Relaxed structures: In0.625Al0.125Ga0.25As/In0.3125Ga0.6875As on In0.375Al0.625As(001)

Each layer is strained to the substrate's lattice, and an alloy is one quasirandom cell.

Bulk In0.625Al0.125Ga0.25As, strained in its (001) plane (2 Al, 16 As, 4 Ga and 10 In atoms), relaxed in r2SCAN+rVV10:
32
Lattice="8.235 0 0 0 8.235 0 0 0 12.0594" pbc="T T T"
Al 4.151 0.003 0.82
In 8.188 0.001 0.81
Ga 4.148 4.116 0.807
Ga 8.194 4.115 0.798
As 2.052 4.118 2.091
As 2.16 -0.001 2.198
As 6.17 4.123 2.264
As 6.06 0.002 2.375
In 2.09 2.096 3.716
Ga 6.139 2.097 3.72
In 2.093 6.139 3.72
Al 6.143 6.149 3.723
As 8.138 2.059 5.132
As 8.139 6.177 5.131
As 4.21 2.16 5.246
As 4.217 6.071 5.246
In 8.204 0 6.729
Ga 4.158 4.116 6.721
In 8.212 4.118 6.724
In 4.148 8.233 6.734
As 2.173 4.116 8.169
As 6.075 4.117 8.221
As 2.057 8.234 8.295
As 6.178 8.233 8.345
In 2.102 2.099 9.846
In 2.103 6.133 9.848
In 6.139 2.1 9.855
In 6.139 6.133 9.856
As 8.227 2.166 11.393
As 8.227 6.068 11.395
As 4.131 2.056 11.509
As 4.133 6.179 11.512

A superlattice of the two layers (4 Al, 48 As, 22 Ga and 22 In atoms), relaxed in r2SCAN:
96
Lattice="8.235 0 0 0 8.235 0 0 0 35.3653" pbc="T T T"
Ga 4.132 4.129 0.793
Ga 8.211 4.13 0.78
Al 4.135 8.222 0.805
In 8.202 8.215 0.79
As 2.052 4.142 2.095
As 6.171 4.125 2.233
As 2.159 8.216 2.198
As 6.062 8.233 2.342
In 2.089 2.097 3.695
Ga 6.139 2.096 3.694
In 2.093 6.141 3.739
Al 6.143 6.148 3.702
As 8.136 2.06 5.115
As 8.128 6.176 5.128
As 4.211 2.16 5.229
As 4.228 6.073 5.242
In 4.149 0.001 6.728
In 8.199 0.003 6.72
Ga 4.162 4.114 6.713
In 8.209 4.115 6.718
As 2.173 4.116 8.163
As 6.074 4.116 8.219
As 2.055 -0.001 8.287
As 6.177 -0.001 8.343
In 2.099 2.098 9.844
In 2.1 6.135 9.846
In 6.138 2.099 9.853
In 6.138 6.134 9.857
As 8.224 2.165 11.393
As 8.225 6.069 11.4
As 4.131 2.056 11.506
As 4.131 6.181 11.515
Al 4.15 0.007 12.883
In 8.183 0.004 12.877
Ga 4.146 4.114 12.868
Ga 8.191 4.113 12.862
As 2.051 4.107 14.148
As 2.16 0.014 14.26
As 6.165 4.122 14.332
As 6.053 0.005 14.448
In 2.09 2.102 15.798
Ga 6.131 2.103 15.803
In 2.093 6.138 15.755
Al 6.135 6.147 15.792
As 8.135 2.064 17.213
As 8.151 6.173 17.17
As 4.204 2.176 17.346
As 4.192 6.061 17.304
Ga 4.133 4.14 18.83
In 8.23 4.136 18.787
In 4.124 8.22 18.789
In 8.227 8.217 18.778
As 2.142 4.115 20.318
As 6.097 4.208 20.286
As 2.056 0.007 20.39
As 6.18 8.145 20.358
Ga 2.072 6.165 21.744
Ga 2.075 2.073 21.765
In 6.167 2.077 21.783
Ga 6.164 6.161 21.751
As 4.129 6.173 23.142
As 8.224 6.159 23.125
As 0.098 2.066 23.239
As 4.023 2.057 23.259
Ga 0.004 4.147 24.564
Ga 4.114 4.15 24.565
Ga 0.004 8.196 24.566
Ga 4.114 8.197 24.567
As 2.06 4.218 25.907
As 2.07 8.132 25.926
As 6.162 0 25.976
As 6.175 4.117 25.956
In 2.079 2.069 27.386
Ga 6.161 2.073 27.381
Ga 2.072 6.162 27.364
Ga 6.164 6.163 27.366
As 0.015 6.176 28.699
As 8.14 2.052 28.818
As 4.102 6.098 28.773
As 4.214 2.146 28.894
In 0.014 4.155 30.342
Ga 4.117 4.163 30.308
In 4.111 8.199 30.346
In 0.014 8.19 30.356
As 6.068 4.237 31.772
As 2.176 4.122 31.852
As 6.177 8.115 31.907
As 2.067 0.003 31.985
Ga 2.107 2.101 33.317
In 6.144 2.098 33.262
Ga 2.101 6.141 33.316
Ga 6.138 6.133 33.308
As 8.22 6.064 34.637
As 0.076 2.165 34.704
As 4.056 2.057 34.822
As 4.136 6.174 34.757
